Relaxed surfaces of InScZr2 (P4/mmm)

Miller indices refer to the conventional cell with roughly a = 4.5 Å, c = 4.5 Å. A slab's termination, or an adsorbate's site, needn't be the most stable one. Unless it was free, the lattice is the bulk crystal's, which may come from another functional.

A (001) slab with Sc4 beyond the crystal's formula (In4Sc8Zr8, net moment 1.4 μB), relaxed in r2SCAN:
20
Lattice="4.4428 0 0 0 8.8857 0 0 0 24.1012" pbc="T T F"
Sc 0 0 7.399
Sc 2.221 2.457 7.489
Sc 2.221 6.429 7.489
In 0 4.443 7.646
Zr 2.221 0 9.442
Zr 0 2.084 9.722
Zr 0 6.801 9.722
Zr 2.221 4.443 9.85
Sc 2.221 2.165 12.049
In 0 4.443 12.047
Sc 2.221 6.721 12.049
In 0 0 12.056
Zr 2.221 4.443 14.239
Zr 0 2.082 14.391
Zr 0 6.804 14.391
Zr 2.221 0 14.666
In 0 4.443 16.451
Sc 2.221 2.459 16.616
Sc 2.221 6.426 16.616
Sc 0 0 16.707

A (001) slab with Sc4Zr2 beyond the crystal's formula (InSc5Zr4), relaxed in r2SCAN:
10
Lattice="4.4428 0 0 0 4.4428 0 0 0 24.1012" pbc="T T F"
Sc 0 0 7.53
Sc 2.221 2.221 7.557
Zr 2.221 0 9.7
Zr 0 2.221 9.7
In 0 0 12.051
Sc 2.221 2.221 12.051
Zr 2.221 0 14.401
Zr 0 2.221 14.401
Sc 2.221 2.221 16.544
Sc 0 0 16.571

A (001) slab with Sc2Zr2 beyond the crystal's formula (In4Sc6Zr10, net moment 3.7 μB), relaxed in r2SCAN:
20
Lattice="4.4428 0 0 0 8.8857 0 0 0 24.1012" pbc="T T F"
Sc 2.221 2.398 7.432
Sc 2.221 6.487 7.432
Zr 0 0 7.48
In 0 4.443 7.639
Zr 2.221 0 9.494
Zr 0 2.091 9.673
Zr 0 6.795 9.673
Zr 2.221 4.443 9.814
In 0 0 12.052
Sc 2.221 2.164 12.052
In 0 4.443 12.052
Sc 2.221 6.721 12.052
Zr 2.221 4.443 14.29
Zr 0 2.092 14.431
Zr 0 6.794 14.431
Zr 2.221 0 14.609
In 0 4.443 16.466
Zr 0 0 16.623
Sc 2.221 2.398 16.672
Sc 2.221 6.487 16.672

A (001) slab with InSc beyond the crystal's formula (In3Sc3Zr4), relaxed in r2SCAN:
10
Lattice="4.4428 0 0 0 4.4428 0 0 0 24.1012" pbc="T T F"
Sc 2.221 2.221 7.422
In 0 0 7.558
Zr 2.221 0 9.716
Zr 0 2.221 9.715
In 0 0 12.051
Sc 2.221 2.221 12.051
Zr 2.221 0 14.386
Zr 0 2.221 14.386
In 0 0 16.543
Sc 2.221 2.221 16.68

A (001) slab with In2Zr2 beyond the crystal's formula (In6Sc4Zr10, net moment 2.1 μB), relaxed in r2SCAN:
20
Lattice="4.4428 0 0 0 8.8857 0 0 0 24.1012" pbc="T T F"
Sc 2.221 6.664 7.393
In 0 0.002 7.544
In 0 4.441 7.544
Zr 2.221 2.221 7.587
Zr 0 2.221 9.731
Zr 2.221 4.495 9.714
Zr 0 6.664 9.717
Zr 2.221 8.834 9.714
Sc 2.221 2.221 12.023
In 0 0.006 12.051
In 0 4.437 12.051
Sc 2.221 6.664 12.092
Zr 0 6.664 14.3
Zr 2.221 0.039 14.422
Zr 0 2.221 14.399
Zr 2.221 4.404 14.422
Zr 2.221 6.664 16.5
In 0 4.458 16.561
In 0 8.871 16.561
Sc 2.221 2.221 16.707

A (001) slab with Sc2Zr4 beyond the crystal's formula (InSc3Zr6, net moment 0.6 μB), relaxed in r2SCAN:
10
Lattice="4.4428 0 0 0 4.4428 0 0 0 24.1012" pbc="T T F"
Sc 2.221 2.221 7.352
Zr 0 0 7.552
Zr 2.221 0 9.602
Zr 0 2.221 9.601
In 0 0 12.051
Sc 2.221 2.221 12.051
Zr 2.221 0 14.5
Zr 0 2.221 14.499
Zr 0 0 16.549
Sc 2.221 2.221 16.749
